Relaxed structures from a DFT study of interstitial H near the interface of amorphous Al2O3 on amorphous In3GaZn2O8

They can include metastable forms and reference structures, such as a clean host or a free molecule. Learned potentials proposed many of the starting structures, and made any amorphous part.

A periodic cell (Al104Ga20HIn60O316Zn40, charge -1), relaxed in HSE06:
541
Lattice="11 11 0 -11 11 0 0 0 26.1985" pbc="T T T"
O 7.555 9.469 0.238
O 0.323 10.052 0.222
O 0.329 21.073 0.189
O -3.462 9.465 0.259
In -2.752 3.519 0.375
In -2.758 14.5 0.43
O -5.458 7.184 0.602
O 5.535 7.195 0.631
In 2.578 3.759 0.674
In 2.593 14.756 0.658
Zn -4.099 11.219 0.805
Zn 6.942 11.241 0.762
Zn 3.611 11.315 0.768
Zn -7.426 11.366 0.755
O -1.795 5.182 1.014
Ga -5.258 5.303 1.028
O -1.721 16.133 1.02
In 3.46 7.464 1.094
O 1.301 7.699 1.14
In -1.62 9.094 1.106
O 5.998 14.199 1.13
Ga -5.242 16.309 1.062
In 3.477 18.483 1.089
O 1.332 18.733 1.113
In -1.598 20.094 1.073
O -5.001 14.171 1.156
O 3.885 5.22 1.418
In 0.074 6 1.41
O 3.877 16.231 1.419
In 0.125 17.026 1.372
Zn 0.063 2.353 1.612
Zn 0.068 13.389 1.63
O -1.817 2.241 1.679
O -7.715 9.699 1.733
O -1.805 13.238 1.737
O 3.272 9.661 1.761
Zn -9.654 9.738 1.939
O -7.682 13.034 1.931
O 3.325 13.016 1.904
Zn 1.331 9.681 1.986
O 1.071 14.969 2.235
O 1.046 3.924 2.262
O -1.559 7.485 2.417
O 5.9 11.136 2.39
O -1.447 18.459 2.358
O -5.108 11.109 2.463
O -2.102 10.471 2.65
O 8.908 10.48 2.587
O -10.104 11.769 2.608
O 0.879 11.768 2.602
Zn -2.56 5.721 2.728
O -4.395 16.673 2.727
Zn -2.453 16.689 2.74
O -4.51 5.666 2.769
In -5.629 13.112 2.807
In 5.387 13.115 2.765
O 3.877 7.249 3.146
O -7.016 7.311 3.131
Zn 4.116 5.197 3.433
Zn 4.238 16.173 3.416
Zn -2.114 2.693 3.512
In -6.661 9.488 3.539
Ga -8.614 12.519 3.499
Ga 2.395 12.494 3.456
O 0.546 6.442 3.57
In 4.237 9.385 3.617
Ga -0.622 11.031 3.584
Ga 10.343 11.053 3.576
Zn -2.069 13.666 3.583
O 0.678 17.519 3.584
O 0.308 20.429 3.639
O 0.291 9.392 3.694
O -1.587 4.483 3.99
O -3.817 12.949 3.978
O 7.187 12.933 3.953
O -1.47 15.462 4.036
Ga -0.792 7.694 4.122
O 6.154 8.913 4.14
In 7.272 10.681 4.117
Ga -0.704 18.733 4.072
In -3.67 10.698 4.226
O 4.761 14.468 4.19
O -6.208 14.556 4.183
In 0.639 4.379 4.299
Zn 2.26 7.082 4.283
O -4.827 8.961 4.266
O 3.564 11.316 4.291
O -7.346 11.396 4.296
In 0.747 15.474 4.267
Zn 2.426 18.112 4.308
In 6.525 6.895 4.545
O -0.918 1.516 4.609
In -4.548 6.925 4.624
O -0.948 12.426 4.681
O 2.64 5.247 4.814
O 1.827 13.606 4.813
O 2.781 16.273 4.829
O 1.82 2.562 4.902
O -2.375 18.191 4.925
O -2.457 7.112 5.019
O -7.968 8.734 5.224
O 2.905 8.66 5.238
Zn 1.266 20.487 5.392
O 8.911 10.204 5.515
Zn 1.151 9.389 5.578
In 6.335 13.834 5.627
In -4.641 13.942 5.619
O -3.984 16.014 5.647
O -4.16 4.962 5.687
O -2.109 10.138 5.684
O -0.14 7.969 5.892
O -0.083 19.111 5.871
In -2.051 4.972 6.036
O 6.381 11.436 5.98
Zn 4.356 11.411 6.063
Zn -6.525 11.515 6.07
O -4.48 11.524 6.117
In -1.902 15.889 6.095
In 3.165 3.91 6.218
O 5.218 6.865 6.166
In 3.182 14.832 6.189
O 0.06 4.757 6.254
O -5.784 6.954 6.321
O 0.251 15.892 6.254
Zn 1.074 12.66 6.351
In 9.195 12.06 6.477
Zn 1.223 1.617 6.559
In -1.878 12.019 6.585
O 4.547 13.312 6.604
O -6.43 13.403 6.597
In -2.042 19.403 6.733
O -2.87 2.926 6.768
O -2.885 13.949 6.789
In -2.041 8.365 6.919
O -9.771 10.675 6.862
O 1.02 10.767 6.852
Zn 0.481 17.607 7.047
Zn 0.44 6.455 7.069
In 3.833 8.028 7.093
In -7.02 8.336 7.124
Zn -5.134 5.436 7.322
O -0.446 13.275 7.312
Zn -4.997 16.5 7.285
O 4.375 10.099 7.545
O -0.353 1.968 7.552
O -1.653 6.346 7.649
O -6.579 10.343 7.644
O -1.53 17.431 7.587
O 2.173 13.73 7.707
O 2.167 2.879 7.776
O 2.023 7.212 7.816
O 1.854 18.831 7.844
O 7.3 8.702 7.895
O 4.289 4.703 7.997
O -3.773 8.778 8.027
In 6.49 10.685 7.969
O 4.192 15.639 8.085
In -4.419 10.811 8.156
Ga 0.985 20.517 8.237
O 8.395 11.526 8.38
Ga 0.629 10.201 8.528
O -2.489 11.656 8.644
O -0.774 9.016 8.712
In 4.035 13.447 8.693
In -6.933 13.568 8.692
O 5.998 12.666 8.913
In 7.808 13.729 8.87
In -3.201 13.858 8.886
O -4.01 15.893 8.86
O -0.758 20.222 8.854
O -4.177 4.789 8.951
O -5.011 12.754 9.001
In 0.454 13.878 9.002
In 0.374 3.025 9.126
O 4.584 7.774 9.122
O -6.604 8.081 9.236
Zn -2.231 16.653 9.201
Zn -2.354 5.577 9.271
O 0.268 11.705 9.623
O -1.573 3.818 9.748
Zn 1.948 7.464 9.714
O 1.902 9.516 9.721
In 4.024 9.864 9.73
O -1.378 14.897 9.7
In 6.642 8.033 9.755
O -9.108 9.713 9.837
Zn 2.391 18.59 9.778
In 4.581 5.443 9.926
In -4.444 8.16 9.904
In -6.986 10.179 9.875
O 3.487 11.869 9.929
O -7.688 12.136 10.01
In 4.882 16.152 10.047
O 6.117 10.051 10.112
In 9.338 11.062 10.162
Ga -0.956 8.142 10.339
O -4.905 10.173 10.261
O -0.099 1.334 10.393
O 1.726 3.863 10.429
O -2.554 7.199 10.415
O 1.711 14.62 10.434
O -2.44 18.201 10.432
Ga -0.802 19.098 10.373
O 0.605 17.973 10.531
In -1.616 11.496 10.634
O 0.345 6.94 10.749
Zn -9.425 11.491 10.694
O 4.557 14.217 10.717
O -6.454 14.442 10.664
Zn 1.82 11.351 10.765
Zn 5.936 12.475 10.877
O 7.988 12.616 10.89
O 3.047 6.45 11.034
Zn -5.057 12.966 11.018
O -3.068 13.065 10.953
O 3.247 17.3 10.996
O 5.955 6.495 11.115
O -5.013 6.498 11.173
O -1.204 9.581 11.58
Ga 2.983 13.838 11.645
Ga -8.058 13.92 11.555
In 1.442 16.353 11.629
O -1.088 20.512 11.593
In -1.721 14.478 11.798
In -1.793 2.93 11.91
In 1.317 5.391 11.925
O -7.288 9.524 12.022
O 3.706 9.496 11.979
O -0.571 12.722 12.045
Zn -3.167 6.35 12.154
Zn -3.267 17.569 12.209
In -6.515 7.48 12.318
In 4.447 7.45 12.285
O -8.892 12.435 12.325
O 2.189 12.336 12.351
O -0.23 4.024 12.533
O -0.224 15.681 12.634
O -3.088 4.495 12.672
Zn -5.464 10.375 12.749
O 5.342 12.146 12.659
O -5.61 12.273 12.709
O -3.118 15.707 12.693
O 2.896 4.232 12.846
O 6.201 8.475 12.795
O -4.793 8.574 12.764
Zn 5.476 10.26 12.797
O 2.768 15.206 12.841
Ga -1.119 8.859 13.322
O -0.982 1.43 13.361
Ga -1.061 19.945 13.379
O -2.345 7.476 13.511
Ga 0.679 12.396 13.457
Ga 0.85 1.449 13.624
In 2.435 9.395 13.635
O -2.33 18.62 13.588
In -8.559 9.389 13.654
O 0.59 8.336 13.781
O 0.612 19.224 13.81
O 3.403 7.52 14.021
H -0.976 11.857 14.001
O 3.373 18.496 14.02
O 0.861 5.648 14.089
Ga 5.833 12.937 14.211
O 5.526 14.792 14.195
Al -3.694 4.147 14.275
Al -0.054 4.188 14.264
Ga -5.037 13.033 14.256
O -5.306 14.874 14.309
Al 0.009 15.345 14.327
Zn 3.86 4.46 14.398
Al -3.477 15.254 14.357
Zn 3.718 15.474 14.409
O -9.684 10.903 14.525
O 1.305 10.937 14.455
O 7.626 13.391 14.495
O -3.229 13.453 14.5
In -3.836 8.577 14.614
In 7.101 8.541 14.662
O -4.64 10.522 14.697
O 6.301 10.481 14.704
O 0.713 13.781 14.68
O 0.963 2.858 14.79
O -1.747 9.735 14.842
O 9.428 9.944 14.876
O 1.204 16.471 14.877
Al 0.707 7.067 15.017
O -1.57 15.556 15.099
In 9.128 12.103 15.247
Al 0.775 18.134 15.204
O -1.469 4.396 15.32
O -3.773 5.573 15.401
In -1.909 12.074 15.419
O -3.745 16.713 15.447
O -7.877 9.434 15.691
O 3.004 9.387 15.715
O 4.033 5.779 15.927
O -0.833 7.197 15.916
Al 3.611 7.642 15.87
Al -7.34 7.674 15.884
O -5.39 7.658 15.923
O 5.168 12.558 15.943
O 3.969 16.784 15.902
Al -2.099 5.942 16.02
O 5.59 7.697 15.989
O -5.724 12.595 15.976
O -0.825 18.275 15.989
Al -2.065 16.989 16.05
Al -9.166 10.521 16.242
Al 1.74 10.533 16.187
O 2.897 14.52 16.223
O 3.023 3.529 16.307
O 1.908 6.891 16.254
Al -1.296 8.885 16.349
Al -4.883 11.064 16.328
Al 6.103 11.08 16.331
Al -5.315 5.834 16.413
Al -1.27 19.998 16.379
Al 5.735 5.872 16.451
Al 1.134 13.618 16.472
O 1.959 18.139 16.477
Al 1.236 2.637 16.565
Al 2.194 16.248 16.554
O -0.61 2.047 16.729
Al 2.38 5.195 16.71
O -2.97 8.371 16.685
O 8.037 8.509 16.672
O 7.794 11.416 16.798
O -0.658 13.043 16.828
O 0.229 9.719 16.905
O -3.208 11.371 16.886
O -8.922 12.126 16.864
O 1.973 12.129 16.854
Al 4.431 13.879 16.937
O 0.297 20.732 16.928
O 0.674 4.335 17.045
Al -6.463 13.875 16.992
O 0.532 15.253 17.112
O 5.651 15.164 17.225
Al -1.251 3.639 17.271
O -5.3 15.204 17.285
O -5.52 9.843 17.404
O 5.454 9.864 17.428
Al -4.545 8.236 17.51
Al 6.488 8.293 17.532
Al -1.251 14.585 17.483
O -2.157 5.211 17.637
O -2.15 16.164 17.619
O 8.006 13.917 17.776
O -7.05 7.764 17.908
O 3.817 7.776 17.879
O -3.012 13.888 17.879
O -4.459 6.379 17.978
O -4.416 17.435 18.011
Al -3.801 4.463 18.113
O -8.413 10.254 18.222
O 2.542 10.283 18.229
Al -3.776 15.466 18.169
Al 7.885 12.275 18.336
O 2.474 16.301 18.349
Al -6.915 9.42 18.378
Al 4.031 9.429 18.358
Al -3.135 12.242 18.423
O 4.135 13.036 18.439
O 2.535 5.319 18.464
O -6.814 13.032 18.48
O 1.418 2.582 18.748
Al 0.793 9.641 18.651
Al -8.473 12.127 18.71
Al 2.488 12.137 18.705
Al 0.832 20.628 18.663
O 1.39 13.565 18.845
Al 2.672 17.961 18.844
Al 2.661 6.983 18.949
Al 1.063 4.392 19.044
O -0.812 3.521 19.117
Al 1.079 15.376 19.058
O 1.284 8.029 19.154
O -4.584 11.613 19.206
O 6.432 11.662 19.157
O 1.311 19.02 19.18
O -0.874 20.116 19.241
O -4.253 8.535 19.264
O 6.776 8.575 19.278
O -0.895 9.111 19.252
O 9.296 11.91 19.344
O -0.855 14.5 19.261
O 0.017 5.786 19.435
O -1.719 11.906 19.418
Al -0.145 1.879 19.472
O -10.234 11.229 19.524
O 0.009 16.77 19.452
O 0.724 11.205 19.576
Al -0.152 12.865 19.565
Al -3.836 6.809 19.696
Al -3.826 17.845 19.727
O -3.568 4.758 19.871
Al -1.606 5.061 19.875
Al -0.382 7.461 19.899
O -3.551 15.781 19.916
Al -0.358 18.46 19.903
O -2.121 6.829 20.017
Al -5.968 12.571 20.006
Al 5.02 12.586 19.953
Al -1.599 16.073 19.967
O -2.109 17.844 20.038
O 4.482 9.403 20.146
O -6.51 9.408 20.159
Al 9.445 10.379 20.235
Al -4.665 10.005 20.313
Al 6.331 10.044 20.289
Al -1.547 10.362 20.273
O -7.698 11.91 20.422
O 3.305 11.914 20.399
O 3.39 6.818 20.547
O 3.389 17.792 20.484
O 1.807 4.33 20.881
O -5.113 6.42 20.887
O 5.893 6.438 20.91
O 1.808 15.325 20.884
O 7.937 10.249 21.049
O -5.128 13.869 20.994
O 5.85 13.873 20.96
O -3.063 10.214 21.068
O 0.418 1.932 21.223
Al -6.227 7.793 21.258
Al 4.778 7.813 21.299
O 0.41 12.907 21.302
Al -4.903 15.677 21.349
Al 6.089 15.668 21.318
Al -10.076 11.222 21.426
O -5.477 11.405 21.416
O 5.526 11.414 21.373
O -8.962 9.85 21.542
Al -7.248 10.509 21.495
Al 3.752 10.529 21.475
Al 0.914 11.196 21.473
O -1.211 4.664 21.581
Al 2.899 5.521 21.629
O 0.105 7.462 21.611
O 2.049 9.843 21.564
O -1.208 15.679 21.647
Al 2.9 16.53 21.602
O 0.095 18.465 21.624
O 10.382 10.433 21.706
O -0.625 10.407 21.752
O -4.887 8.823 21.963
O 6.113 8.849 21.968
Al 1.331 3.119 22.064
Al 1.34 14.122 22.082
O 4.317 4.611 22.226
O 4.307 15.607 22.209
Al -4.526 12.712 22.324
Al 6.462 12.726 22.286
Al 1.654 8.166 22.392
Al 1.655 19.176 22.366
Al 0.052 5.775 22.479
Al 0.064 16.782 22.52
O -7.422 8.275 22.558
O 3.577 8.264 22.599
Al 7.516 9.613 22.637
Al -3.494 9.595 22.659
O -2.868 13.321 22.708
O 8.126 13.319 22.666
O -3.862 4.871 22.823
O 1.825 6.312 22.782
O 1.839 17.326 22.769
Al -2.211 4.133 22.948
O -3.861 15.876 22.86
O -8.28 13.45 23.009
O 2.717 13.43 23.02
Al -2.211 15.133 23
O 0.576 4.055 23.308
O -7.071 10.927 23.302
O 3.943 10.935 23.284
O 0.597 15.065 23.328
Al -0.597 10.005 23.446
O -10.025 11.451 23.406
O -2.067 19.918 23.445
Al -0.592 21.012 23.398
O -2.076 8.918 23.478
O 6.99 11.109 23.547
O 0.979 11.412 23.451
Al -6.897 14.426 23.529
Al 4.098 14.424 23.511
O -4.013 11.103 23.561
O -1.243 5.905 23.727
O -5.457 13.404 23.705
O 5.544 13.412 23.675
O -1.232 16.907 23.768
O 0.708 19.834 23.842
O 0.689 8.801 23.867
Al -8.397 11.888 23.864
Al 2.61 11.868 23.884
O 4.957 6.442 24.134
O -6.041 6.451 24.091
Al -4.496 5.775 24.226
Al -6.897 7.922 24.188
Al 4.095 7.912 24.224
Al 8.511 12.529 24.227
Al -5.628 10.818 24.335
Al 5.376 10.813 24.324
Al -2.47 12.536 24.27
Al -4.493 16.775 24.266
Al -1.799 7.391 24.408
Al -1.802 18.405 24.404
O 9.789 11.328 24.529
O -1.693 3.373 24.575
O -1.204 11.328 24.576
O -1.68 14.366 24.612
O -3.494 7.127 24.826
O -5.649 9.112 24.795
O 5.338 9.114 24.815
O -3.492 18.137 24.844
Al 0.046 3.822 24.949
Al 0.059 14.825 24.968
Al 0.487 0.598 25.326
O -7.022 14.389 25.315
O 3.984 14.397 25.297
O 2.787 19.073 25.33
O 2.768 8.053 25.355
Al 0.505 11.585 25.367
O -8.694 11.63 25.536
O -4.433 4.632 25.575
Al 0.963 8.404 25.632
O 2.324 11.6 25.559
O 7.433 12.8 25.622
Al -5.341 13.583 25.607
Al 5.659 13.59 25.577
O -4.422 15.634 25.616
Al 0.987 19.429 25.601
O -3.564 12.791 25.654
O 0.393 2.303 25.838
O -0.796 7.773 25.799
Al -4.491 8.223 25.805
Al 6.502 8.23 25.825
O -5.837 11.759 25.832
O 5.163 11.768 25.807
O -0.77 18.791 25.771
O 0.424 13.305 25.86
O 0.989 4.91 25.974
O 1.026 15.926 25.952
